Relaxed structures from a DFT study of an O vacancy holding one H in amorphous In-Ga-Zn oxide (In:Ga:Zn = 2:1:1)

They can include metastable forms and reference structures, such as a clean host or a free molecule. Learned potentials proposed many of the starting structures, and made any amorphous part.

A periodic cell (Ga18HIn36O98Zn18, charge -1), relaxed in r2SCAN:
171
Lattice="13.0015 0 0 0 13.0015 0 0 0 13.0015" pbc="T T T"
O 3.333 1.713 0.039
O 0.508 0.516 0.079
Zn 7.275 2.877 0.144
O 12.109 6.367 0.08
In 2.793 3.659 0.229
O 0.765 4.182 0.304
Ga 2.147 12.609 0.404
O 7.775 6.293 0.47
O 6.686 1.017 0.574
In 1.147 6.412 0.581
O 11.21 11.467 0.564
In 9.499 12.731 0.568
Ga 7.778 8.135 0.734
In 3.8 8.679 0.722
O 9.546 8.752 0.659
O 4.214 10.713 0.703
O 5.7 4.001 0.844
O 3.193 5.601 0.932
Ga 9.208 5.243 0.961
O 5.391 7.432 1.033
Zn 4.801 1.266 1.202
O 1.842 8.325 1.162
O 11.383 3.685 1.353
O 1.058 11.296 1.37
Ga 10.04 2.49 1.47
O 8.495 3.63 1.687
O 12.096 8.702 1.704
O 3.175 0.056 1.894
Ga 0.755 9.554 1.933
In 12.469 12.748 1.884
O 10.608 0.838 2.045
In 10.434 10.003 2.095
O 8.879 11.488 2.187
O 2.445 3.301 2.337
In 0.2 3.601 2.424
O 10.002 6.028 2.413
O 7.271 8.79 2.421
Zn 7.121 10.69 2.644
Zn 7.087 0.755 2.662
O 1.048 5.736 2.674
In 4.108 11.359 2.729
Ga 2.921 5.078 2.796
O 5.989 12.166 2.839
O 0.326 1.437 2.928
O 5.598 2.042 2.856
In 6.239 4.045 2.887
Zn 11.305 7.353 2.921
Zn 2.33 1.465 2.998
In 5.591 7.597 3.145
O 4.124 9.149 3.107
O 4.677 5.609 3.425
O 11.544 11.367 3.394
O 7.386 5.588 3.699
O 10.024 8.725 3.831
O 0.898 9.517 3.776
O 8.541 0.986 3.938
Ga 9.195 5.304 3.891
In 9.504 12.11 4.185
O 9.986 3.722 4.356
O 3.226 1.186 4.625
Zn 8.22 8.969 4.589
O 7.729 10.854 4.582
Zn 5.051 1.673 4.715
O 12.963 3.688 4.654
O 2.514 4.738 4.678
In 0.952 6.316 4.706
O 11.905 6.633 4.701
Ga 12.788 10.684 4.718
O 3.381 11.412 4.681
In 12.407 1.229 4.944
In 2.773 9.432 4.906
O 0.577 12.339 4.89
Ga 9.72 1.995 5.037
O 5.945 3.509 5.07
O 6.524 7.912 5.073
O 2.585 7.413 5.237
Zn 11.442 4.649 5.368
In 4.421 4.885 5.511
Ga 2.342 12.807 5.478
Zn 7.341 6.235 5.607
O 9.37 6.203 5.563
Zn 6.547 11.818 5.667
In 10.655 8.044 5.842
H 10.043 11.943 5.83
O 5.812 0.468 6.027
O 11.862 9.772 6.043
O 1.134 1.436 6.181
In 1.489 3.528 6.215
O 1.51 10.185 6.532
O 8.78 2.229 6.617
Zn 7.125 3.256 6.582
O 8.792 8.807 6.569
O 3.577 3.365 6.731
O 1.033 5.794 6.803
O 3.959 9.105 6.771
In 5.967 8.735 6.923
O 4.801 6.237 7.047
O 7.4 5.181 7.229
O 11.285 4.62 7.307
In 2.866 7.084 7.303
O 6.704 10.662 7.299
O 2.959 12.649 7.361
In 9.39 5.549 7.828
In 12.898 10.361 7.848
In 4.948 0.746 7.868
O 10.75 7.196 7.936
In 8.964 10.365 7.871
In 2.993 10.569 7.998
O 12.635 12.508 8.061
In 1.273 0.879 8.227
O 6.492 2.328 8.197
O 0.514 2.939 8.217
In 8.31 1.066 8.342
In 12.664 6.047 8.326
O 9.434 12.305 8.277
Ga 3.753 3.633 8.515
O 2.527 4.98 8.809
In 6.121 5.984 8.85
O 10.972 10.128 8.794
O 3.442 1.811 8.908
In 11.501 3.238 8.946
O 6.136 8.045 8.869
Ga 11.091 12.691 9.036
O 6.477 12.807 8.997
O 10.474 1.463 9.105
O 12.948 7.975 9.119
Ga 6.289 10.993 9.218
O 2.957 7.721 9.261
O 9.603 4.126 9.435
O 5.218 4.229 9.438
Ga 11.148 8.396 9.39
O 1.404 10.417 9.368
O 4.535 10.462 9.39
O 8.078 6.285 9.74
O 7.872 10.047 9.691
Zn 1.238 3.698 9.912
Ga 6.43 2.893 10.067
O 12.57 4.806 10.062
Zn 4.63 8.496 10.093
O 1.236 1.348 10.337
O 8.005 1.716 10.36
Zn 8.061 8.129 10.39
In 3.118 5.881 10.592
In 1.426 8.715 10.593
Ga 8.714 4.923 10.834
O 10.089 7.991 10.789
O 11.693 12.642 10.842
In 3.298 1.419 11.005
O 5.372 1.692 10.993
Zn 9.834 1.899 11.034
O 5.056 6.52 11
O 2.785 3.759 11.127
O 11.732 2.517 11.311
O 5.932 11.395 11.346
O 7.17 4.065 11.444
In 6.832 0.292 11.516
Ga 12.821 1.017 11.458
O 1.657 6.878 11.6
O 3.525 9.21 11.612
O 12.663 9.351 11.686
Zn 7.726 10.448 11.729
Ga 4.202 10.956 11.809
O 2.978 12.345 11.751
Zn 12.05 11.085 11.864
O 8.544 12.106 11.895
O 7.189 8.699 12.083
In 11.955 4.427 12.272
O 9.86 4.903 12.262
In 11.217 8.11 12.578
In 5.796 5.77 12.797
O 9.295 1.779 12.891

A periodic cell (Ga18HIn36O98Zn18, charge -1), relaxed in HSE06:
171
Lattice="13.0015 0 0 0 13.0015 0 0 0 13.0015" pbc="T T T"
O 3.364 1.733 0.025
O 0.513 0.523 0.075
O 12.139 6.376 0.051
Zn 7.27 2.908 0.155
In 2.754 3.642 0.221
O 0.76 4.202 0.299
Ga 2.142 12.6 0.406
O 7.734 6.301 0.504
O 6.684 1.053 0.573
In 1.163 6.411 0.579
O 11.22 11.465 0.557
In 9.523 12.717 0.567
In 3.768 8.712 0.7
O 9.582 8.724 0.678
O 4.171 10.731 0.711
Ga 7.813 8.139 0.752
O 5.739 4.038 0.882
O 3.219 5.562 0.911
Ga 9.174 5.25 0.963
O 5.323 7.471 1.068
Zn 4.801 1.273 1.218
O 1.839 8.325 1.17
O 11.416 3.666 1.343
O 1.042 11.301 1.35
Ga 10.066 2.483 1.434
O 8.532 3.612 1.66
O 12.102 8.704 1.706
O 3.163 0.064 1.892
Ga 0.752 9.562 1.927
In 12.471 12.762 1.874
O 10.619 0.835 2.031
In 10.455 10.005 2.094
O 8.904 11.477 2.181
O 2.432 3.302 2.331
In 0.209 3.613 2.429
O 10.005 6.008 2.408
O 7.256 8.795 2.414
Zn 7.139 10.701 2.641
Zn 7.077 0.763 2.677
O 1.089 5.745 2.658
In 4.101 11.373 2.739
Ga 2.94 5.075 2.784
O 5.981 12.164 2.768
O 0.309 1.451 2.941
O 5.596 2.054 2.876
In 6.218 4.053 2.921
Zn 11.282 7.361 2.925
Zn 2.312 1.466 3.008
O 4.112 9.176 3.145
In 5.57 7.648 3.158
O 4.687 5.638 3.433
O 11.558 11.38 3.375
O 7.411 5.538 3.722
O 10.025 8.741 3.828
O 0.91 9.568 3.759
O 8.56 0.981 3.923
Ga 9.214 5.286 3.892
In 9.509 12.113 4.165
O 9.995 3.712 4.378
O 3.196 1.185 4.64
O 0.002 3.818 4.634
Zn 8.232 9.009 4.631
O 7.731 10.888 4.575
Zn 5.023 1.674 4.728
O 2.548 4.738 4.667
In 0.937 6.237 4.706
O 11.915 6.655 4.701
Ga 12.79 10.702 4.706
O 3.365 11.411 4.674
In 2.742 9.434 4.911
O 0.566 12.36 4.906
In 12.395 1.197 4.95
Ga 9.721 1.987 5.038
O 5.925 3.513 5.092
O 6.529 7.92 5.084
O 2.474 7.435 5.29
Zn 11.432 4.653 5.387
In 4.422 4.889 5.52
Ga 2.338 12.79 5.485
Zn 7.378 6.248 5.599
O 9.395 6.198 5.559
Zn 6.549 11.799 5.717
In 10.683 8.05 5.832
H 10.087 11.975 5.793
O 5.771 0.445 6.024
O 11.88 9.779 6.028
O 1.095 1.473 6.184
In 1.489 3.533 6.215
O 1.502 10.263 6.515
O 8.762 2.184 6.607
Zn 7.132 3.26 6.594
O 8.859 8.826 6.562
O 3.558 3.393 6.744
O 1.028 5.734 6.817
O 3.912 9.104 6.767
In 5.89 8.692 6.924
O 4.791 6.252 7.034
O 7.419 5.195 7.234
O 11.277 4.603 7.324
In 2.841 7.054 7.314
O 6.707 10.586 7.279
O 2.936 12.667 7.367
In 9.4 5.548 7.837
In 12.891 10.398 7.82
In 4.945 0.754 7.867
O 10.76 7.178 7.932
In 8.979 10.34 7.898
In 2.975 10.582 7.989
O 12.636 12.523 8.065
In 1.266 0.898 8.22
O 6.498 2.313 8.195
O 0.507 2.936 8.242
In 8.298 1.031 8.329
In 12.657 6.016 8.323
O 9.448 12.286 8.271
Ga 3.76 3.637 8.525
O 2.548 4.989 8.828
O 10.992 10.098 8.776
O 3.454 1.818 8.907
In 6.135 5.973 8.856
O 6.102 8.016 8.857
O 6.48 12.773 8.907
In 11.503 3.237 8.967
Ga 11.094 12.709 9.03
O 10.472 1.468 9.092
O 12.951 7.912 9.139
Ga 6.283 10.976 9.174
O 2.946 7.703 9.258
O 1.389 10.375 9.336
O 4.535 10.454 9.344
O 9.614 4.137 9.441
O 5.245 4.222 9.42
Ga 11.169 8.374 9.38
O 7.854 10.029 9.684
O 8.073 6.279 9.759
Zn 1.239 3.713 9.912
Ga 6.441 2.862 10.058
O 12.567 4.806 10.066
Zn 4.607 8.499 10.075
O 1.252 1.315 10.331
O 8.003 1.654 10.34
Zn 8.096 8.113 10.436
In 3.126 5.878 10.606
In 1.411 8.693 10.571
Ga 8.711 4.908 10.839
O 10.114 8.004 10.788
O 11.699 12.647 10.832
In 3.301 1.42 11.002
O 5.373 1.647 10.95
Zn 9.834 1.869 11.017
O 5.047 6.493 11.043
O 2.779 3.756 11.126
O 11.745 2.523 11.303
O 5.91 11.422 11.325
O 7.2 4.003 11.423
Ga 12.831 1.021 11.45
In 6.837 0.298 11.558
O 1.705 6.901 11.624
O 3.535 9.236 11.602
O 12.668 9.349 11.676
Zn 7.679 10.454 11.706
Ga 4.197 10.976 11.818
O 2.975 12.357 11.757
Zn 12.059 11.087 11.858
O 8.514 12.094 11.94
O 7.214 8.697 12.11
In 11.946 4.431 12.282
O 9.854 4.935 12.271
In 11.238 8.108 12.573
O 9.336 1.74 12.873
In 5.72 5.815 12.878

A periodic cell (Ga18HIn36O98Zn18, charge +1), relaxed in r2SCAN:
171
Lattice="13.0015 0 0 0 13.0015 0 0 0 13.0015" pbc="T T T"
O 9.221 1.733 0.035
Zn 7.277 2.847 0.137
O 12.102 6.272 0.095
In 2.652 3.58 0.154
Ga 2.28 12.655 0.333
O 0.658 4.059 0.389
O 7.783 6.288 0.373
In 9.662 12.664 0.434
O 6.534 0.999 0.498
O 11.324 11.37 0.489
In 1.151 6.351 0.56
O 9.601 8.752 0.616
Ga 7.848 8.132 0.668
O 4.386 10.696 0.68
O 5.664 3.944 0.816
In 3.877 8.67 0.757
Ga 9.163 5.188 0.926
O 3.153 5.468 0.873
Zn 4.703 1.43 1.115
O 5.374 7.304 1.08
O 1.909 8.241 1.126
O 1.234 11.217 1.364
O 11.247 3.538 1.472
Ga 9.863 2.355 1.729
O 8.367 3.667 1.721
O 12.15 8.637 1.689
In 12.625 12.61 1.756
O 3.295 0.05 1.862
Ga 0.824 9.475 1.891
O 10.77 0.692 2.013
In 10.474 9.95 2.092
O 9.013 11.535 2.099
O 9.921 6.065 2.348
O 7.336 8.87 2.319
Zn 6.93 0.672 2.437
O 2.374 3.204 2.35
In 0.114 3.404 2.46
Ga 2.881 4.966 2.71
O 1.107 5.677 2.724
Zn 7.387 10.727 2.745
In 4.249 11.342 2.677
O 5.491 2.038 2.829
In 6.215 4.036 2.859
Zn 11.326 7.284 2.87
O 0.428 1.207 2.956
Zn 2.42 1.386 3.049
O 4.238 9.106 3.044
In 5.798 7.607 3.117
O 6.134 12.064 3.185
O 8.591 1.3 3.298
O 11.701 11.248 3.332
O 4.541 5.371 3.508
O 7.208 5.787 3.649
Ga 9.053 5.465 3.828
O 10.086 8.682 3.82
O 0.968 9.285 3.769
In 9.908 12.591 3.853
O 9.704 3.804 4.324
O 12.644 3.39 4.599
O 11.883 6.516 4.635
O 3.372 11.337 4.564
O 3.304 1.149 4.7
Zn 5.16 1.552 4.674
Ga 8.502 2.477 4.725
In 0.955 6.399 4.712
Zn 8.403 9.214 4.712
Ga 12.819 10.46 4.66
O 8.387 11.21 4.706
In 2.911 9.338 4.783
In 12.421 0.763 4.883
O 6.817 3.167 4.866
O 2.225 4.591 4.969
O 6.633 8.126 5.042
O 2.842 7.244 5.096
O 0.706 12.001 5.091
Zn 11.269 4.572 5.297
Ga 2.44 12.706 5.445
O 9.331 6.225 5.539
In 4.052 5.387 5.568
Zn 7.342 6.42 5.63
Zn 6.858 11.863 5.637
In 10.713 7.954 5.829
O 5.932 0.435 6.024
O 11.886 9.701 6.049
O 1.12 1.262 6.09
In 1.119 3.331 6.116
H 9.849 1.252 6.259
O 8.979 1.673 6.357
O 4.529 3.572 6.547
O 8.882 8.766 6.58
O 4.065 9.291 6.644
Zn 6.505 3.559 6.747
O 1.598 9.458 6.75
O 0.927 6.327 6.84
In 5.968 8.708 6.97
O 4.759 6.566 7.129
O 7.316 5.309 7.208
O 6.803 10.639 7.247
O 11.236 4.608 7.258
In 2.645 7.547 7.276
O 2.965 12.538 7.327
In 5.041 0.672 7.84
In 9.335 5.571 7.835
In 12.944 10.178 7.88
In 9.003 10.337 7.854
O 10.722 7.183 7.969
In 3.024 10.538 8.034
O 9.526 12.296 8.031
O 12.665 12.368 7.992
In 1.254 0.741 8.146
O 0.413 2.819 8.068
O 6.687 2.301 8.189
Ga 3.887 3.615 8.275
In 8.347 0.984 8.408
In 12.607 6.079 8.357
O 2.519 4.778 8.591
O 3.482 1.821 8.665
O 10.989 10.141 8.825
In 11.428 3.216 8.907
In 6.063 6.058 8.901
O 6.212 8.122 8.963
Ga 11.123 12.601 8.962
O 6.546 12.762 8.983
O 10.473 1.396 9.067
O 12.909 8.018 9.181
Ga 6.346 10.936 9.202
O 2.974 7.692 9.303
O 9.528 4.081 9.378
O 5.266 4.199 9.355
Ga 11.105 8.4 9.426
O 1.439 10.412 9.406
O 4.587 10.422 9.378
Zn 1.237 3.611 9.734
O 8.076 6.268 9.729
O 7.959 10.067 9.681
Ga 6.471 2.888 10.048
O 12.569 4.708 9.984
O 1.245 1.326 10.211
Zn 4.651 8.458 10.16
O 8.035 1.687 10.423
In 3.068 5.779 10.43
Zn 8.05 8.126 10.369
In 1.466 8.67 10.642
Ga 8.696 4.901 10.813
O 10.08 7.96 10.826
O 11.728 12.58 10.772
In 3.304 1.435 10.857
O 5.358 1.647 10.855
O 2.721 3.704 11.049
O 5.003 6.447 10.956
Zn 9.82 1.871 11.141
O 11.705 2.427 11.323
O 5.992 11.351 11.296
Ga 12.852 0.956 11.379
O 7.152 4.044 11.437
In 6.812 0.256 11.495
O 1.648 6.75 11.548
O 3.55 9.189 11.647
Zn 7.79 10.438 11.713
O 3.079 12.333 11.677
O 12.752 9.285 11.756
Ga 4.267 10.925 11.783
Zn 12.141 11.019 11.759
O 8.579 12.118 11.822
O 7.184 8.706 12.057
O 9.832 4.784 12.244
In 11.89 4.302 12.354
In 11.269 8.054 12.581
In 5.78 5.715 12.759
O 3.214 1.648 12.927
O 0.579 0.424 12.976

A periodic cell (Ga18HIn36O98Zn18, charge +1), relaxed in HSE06:
171
Lattice="13.0015 0 0 0 13.0015 0 0 0 13.0015" pbc="T T T"
O 9.253 1.712 0.027
Zn 7.261 2.885 0.142
In 2.598 3.557 0.132
O 12.127 6.269 0.081
Ga 2.27 12.629 0.328
O 0.641 4.063 0.418
O 7.736 6.312 0.399
In 9.676 12.657 0.437
O 6.528 1.042 0.483
O 11.329 11.374 0.481
In 1.163 6.351 0.558
O 9.639 8.728 0.628
Ga 7.885 8.15 0.67
O 4.346 10.712 0.683
O 3.152 5.426 0.834
In 3.861 8.699 0.761
O 5.695 3.994 0.852
Ga 9.107 5.206 0.934
Zn 4.694 1.434 1.121
O 5.302 7.311 1.14
O 1.911 8.24 1.123
O 1.217 11.213 1.338
O 11.264 3.505 1.492
Ga 9.861 2.343 1.719
O 8.38 3.658 1.712
O 12.158 8.633 1.691
In 12.621 12.606 1.744
O 3.28 0.053 1.847
Ga 0.824 9.471 1.886
O 10.773 0.681 2.009
In 10.495 9.947 2.088
O 9.046 11.525 2.097
O 2.348 3.196 2.349
O 9.903 6.056 2.348
O 7.342 8.903 2.295
Zn 6.93 0.708 2.423
In 0.117 3.375 2.48
Ga 2.894 4.954 2.667
O 1.157 5.694 2.733
Zn 7.4 10.764 2.745
In 4.241 11.358 2.679
O 5.477 2.048 2.838
In 6.189 4.045 2.896
Zn 11.307 7.285 2.874
O 0.409 1.183 2.965
Zn 2.4 1.372 3.045
In 5.831 7.681 3.125
O 4.252 9.138 3.061
O 6.119 12.089 3.108
O 8.605 1.308 3.279
O 11.717 11.239 3.32
O 4.504 5.302 3.536
O 7.19 5.801 3.656
Ga 9.034 5.468 3.831
O 10.097 8.697 3.819
O 0.992 9.304 3.754
In 9.91 12.593 3.834
O 9.687 3.816 4.335
O 12.639 3.412 4.581
O 11.9 6.523 4.631
Ga 12.824 10.44 4.65
O 3.361 11.338 4.556
O 3.257 1.147 4.713
Zn 5.118 1.521 4.665
Ga 8.509 2.472 4.715
In 0.965 6.365 4.727
Zn 8.439 9.254 4.749
O 8.359 11.24 4.679
In 2.913 9.339 4.781
In 12.405 0.688 4.872
O 6.836 3.17 4.862
O 2.188 4.582 5.059
O 2.834 7.248 5.104
O 6.651 8.153 5.057
O 0.701 11.976 5.094
Zn 11.26 4.582 5.285
O 9.339 6.242 5.526
Ga 2.424 12.688 5.457
In 4.02 5.384 5.581
Zn 7.356 6.44 5.633
Zn 6.867 11.858 5.699
In 10.732 7.948 5.826
O 5.888 0.415 6.021
O 11.914 9.674 6.044
O 1.059 1.225 6.09
In 1.083 3.27 6.097
H 9.842 1.206 6.224
O 8.975 1.622 6.328
O 4.548 3.591 6.556
O 8.945 8.797 6.586
O 4.053 9.303 6.641
Zn 6.518 3.579 6.742
O 0.914 6.402 6.845
O 1.604 9.48 6.758
In 5.931 8.694 6.976
O 4.772 6.572 7.108
O 11.229 4.601 7.247
O 7.342 5.325 7.215
O 6.822 10.597 7.249
In 2.637 7.571 7.273
O 2.924 12.539 7.336
In 9.347 5.566 7.843
In 5.073 0.716 7.852
In 12.944 10.168 7.878
In 9.021 10.324 7.897
O 10.725 7.165 7.972
In 3.015 10.551 8.036
O 12.664 12.349 8.006
In 1.236 0.725 8.145
O 0.422 2.798 8.059
O 9.532 12.284 8.073
O 6.723 2.301 8.177
Ga 3.905 3.627 8.278
In 12.61 6.08 8.338
In 8.364 0.976 8.405
O 2.55 4.793 8.602
O 3.509 1.832 8.66
O 11 10.11 8.822
In 11.439 3.234 8.899
In 6.075 6.054 8.901
O 6.561 12.75 8.929
O 10.493 1.414 9.048
O 6.199 8.104 8.956
Ga 11.134 12.623 8.967
O 12.907 7.999 9.189
Ga 6.343 10.937 9.179
O 5.305 4.196 9.337
O 2.97 7.686 9.296
O 4.593 10.415 9.348
O 9.55 4.096 9.388
Ga 11.113 8.377 9.427
O 1.438 10.386 9.401
Zn 1.246 3.627 9.703
O 8.073 6.262 9.744
O 7.941 10.057 9.685
O 12.586 4.713 9.928
Ga 6.491 2.875 10.038
Zn 4.637 8.459 10.147
O 1.259 1.301 10.202
O 8.049 1.652 10.408
In 3.067 5.783 10.436
Zn 8.061 8.114 10.396
In 1.457 8.657 10.63
In 3.311 1.44 10.848
O 5.367 1.62 10.806
Ga 8.699 4.895 10.817
O 10.092 7.96 10.832
O 11.734 12.596 10.772
O 2.707 3.701 11.04
O 4.993 6.421 10.979
Zn 9.832 1.863 11.134
O 11.721 2.446 11.332
O 5.971 11.383 11.28
Ga 12.864 0.97 11.376
O 7.18 4.005 11.424
In 6.818 0.269 11.514
O 1.672 6.765 11.558
O 3.566 9.199 11.647
O 12.748 9.28 11.743
Zn 7.749 10.452 11.698
O 3.075 12.341 11.678
Ga 4.261 10.935 11.785
Zn 12.145 11.021 11.755
O 8.551 12.118 11.867
O 7.197 8.71 12.075
O 9.818 4.821 12.268
In 11.848 4.275 12.444
In 11.29 8.041 12.574
In 5.721 5.758 12.814
O 3.235 1.667 12.907
O 0.584 0.431 12.974

A periodic cell (Ga18HIn36O98Zn18, charge +1), relaxed in r2SCAN:
171
Lattice="13.0015 0 0 0 13.0015 0 0 0 13.0015" pbc="T T T"
O 3.25 1.693 0.028
O 0.483 0.455 0.051
Zn 7.104 2.886 0.13
O 12.067 6.377 0.078
In 2.773 3.674 0.194
O 0.751 4.196 0.269
O 7.772 6.314 0.443
In 9.5 12.582 0.431
Ga 2.189 12.69 0.395
O 6.688 0.978 0.577
In 1.115 6.422 0.571
O 9.535 8.807 0.643
O 11.27 11.49 0.615
Ga 7.769 8.16 0.708
In 3.815 8.676 0.744
O 5.605 4.014 0.848
O 4.39 10.688 0.753
Ga 9.188 5.258 0.915
O 3.156 5.612 0.925
O 5.413 7.431 1.041
Zn 4.775 1.321 1.157
O 1.858 8.307 1.184
Ga 10.008 2.551 1.284
O 11.396 3.668 1.293
O 1.152 11.276 1.416
O 8.461 3.593 1.533
O 12.102 8.701 1.708
O 3.253 0.052 1.897
In 12.591 12.66 1.909
Ga 0.772 9.532 1.952
O 10.66 0.959 2.121
In 10.447 9.967 2.137
O 8.883 11.518 2.122
O 2.428 3.294 2.305
In 0.191 3.587 2.388
O 9.996 5.978 2.39
O 7.291 8.802 2.427
Zn 7.032 0.694 2.659
O 0.99 5.71 2.666
Zn 7.217 10.662 2.723
O 5.599 2.017 2.839
Ga 2.882 5.076 2.777
In 4.157 11.347 2.754
O 0.332 1.409 2.885
In 6.16 4.053 2.898
Zn 11.313 7.299 2.887
Zn 2.356 1.471 2.985
H 10.753 1.194 3.06
In 5.611 7.58 3.142
O 4.135 9.128 3.114
O 6.073 12.053 3.258
O 4.633 5.612 3.424
O 11.494 11.409 3.483
O 7.367 5.574 3.671
O 10.029 8.67 3.813
O 0.882 9.458 3.798
O 8.547 0.952 3.93
Ga 9.178 5.284 3.874
In 9.629 12.183 4.078
O 9.975 3.68 4.31
O 3.227 1.187 4.618
Zn 8.253 8.968 4.634
Zn 5.043 1.691 4.727
O 12.898 3.54 4.661
O 2.452 4.715 4.658
In 0.945 6.334 4.694
O 11.895 6.593 4.69
O 3.379 11.378 4.682
O 8.131 10.948 4.761
O 0.627 12.351 4.774
In 12.476 1.215 4.935
In 2.795 9.383 4.874
Ga 12.959 10.636 4.91
Ga 9.597 2.035 5.074
O 5.893 3.529 5.06
O 6.526 7.95 5.059
O 2.591 7.371 5.253
Zn 11.434 4.626 5.357
In 4.362 4.915 5.504
O 9.366 6.16 5.54
Zn 6.574 11.85 5.513
Ga 2.367 12.796 5.456
Zn 7.342 6.261 5.593
In 10.66 8.01 5.829
O 5.855 0.5 6.013
O 11.742 9.835 6.071
O 1.139 1.412 6.196
In 1.459 3.52 6.226
O 1.374 10.231 6.426
O 8.729 2.289 6.641
Zn 7.039 3.287 6.608
O 8.793 8.724 6.571
O 3.547 3.388 6.728
O 0.981 5.781 6.795
O 3.854 9.09 6.771
In 5.861 8.699 6.92
O 4.794 6.282 7.023
O 7.367 5.196 7.208
O 6.638 10.642 7.175
O 11.26 4.595 7.294
In 2.818 7.026 7.339
O 2.952 12.633 7.335
In 4.942 0.724 7.831
In 9.361 5.515 7.817
In 8.901 10.353 7.784
O 10.717 7.179 7.933
In 12.845 10.304 7.9
In 2.946 10.575 7.954
O 9.459 12.319 7.952
O 12.619 12.47 8.019
In 1.255 0.841 8.232
O 6.468 2.314 8.205
O 0.501 2.914 8.228
In 8.278 1.04 8.319
In 12.609 6.071 8.314
Ga 3.742 3.623 8.517
O 2.537 5.009 8.785
In 6.098 5.983 8.844
O 10.895 10.171 8.822
O 3.452 1.794 8.89
In 11.481 3.209 8.936
O 6.113 8.04 8.87
Ga 11.048 12.625 8.954
O 6.477 12.787 8.972
O 10.438 1.405 9.059
O 12.895 8.043 9.073
Ga 6.251 10.969 9.116
O 2.925 7.73 9.275
O 1.397 10.415 9.338
O 4.516 10.432 9.314
O 9.578 4.082 9.417
O 5.208 4.226 9.431
Ga 11.075 8.412 9.372
O 7.833 10.04 9.601
O 8.063 6.252 9.725
Zn 1.224 3.735 9.877
O 12.549 4.826 10.033
Ga 6.41 2.886 10.063
Zn 4.604 8.515 10.094
O 1.244 1.257 10.325
Zn 8.024 8.108 10.343
O 7.991 1.704 10.355
In 3.094 5.895 10.595
In 1.408 8.723 10.59
Ga 8.697 4.887 10.816
O 10.052 7.992 10.785
O 11.643 12.625 10.803
In 3.29 1.401 10.979
O 5.364 1.713 11.049
Zn 9.848 1.828 10.965
O 5.031 6.523 10.996
O 2.764 3.748 11.088
O 11.745 2.515 11.238
O 5.913 11.382 11.3
Ga 12.802 0.991 11.421
In 6.813 0.263 11.463
O 7.143 4.053 11.454
O 1.605 6.876 11.583
O 3.519 9.227 11.642
Zn 7.677 10.413 11.634
O 12.668 9.37 11.707
Zn 12.078 11.108 11.845
O 8.534 12.058 11.751
O 3.018 12.333 11.776
Ga 4.23 10.949 11.872
O 7.167 8.677 12.047
In 11.961 4.449 12.212
O 9.85 4.846 12.236
In 11.199 8.128 12.559
O 9.483 1.559 12.846
In 5.791 5.787 12.781
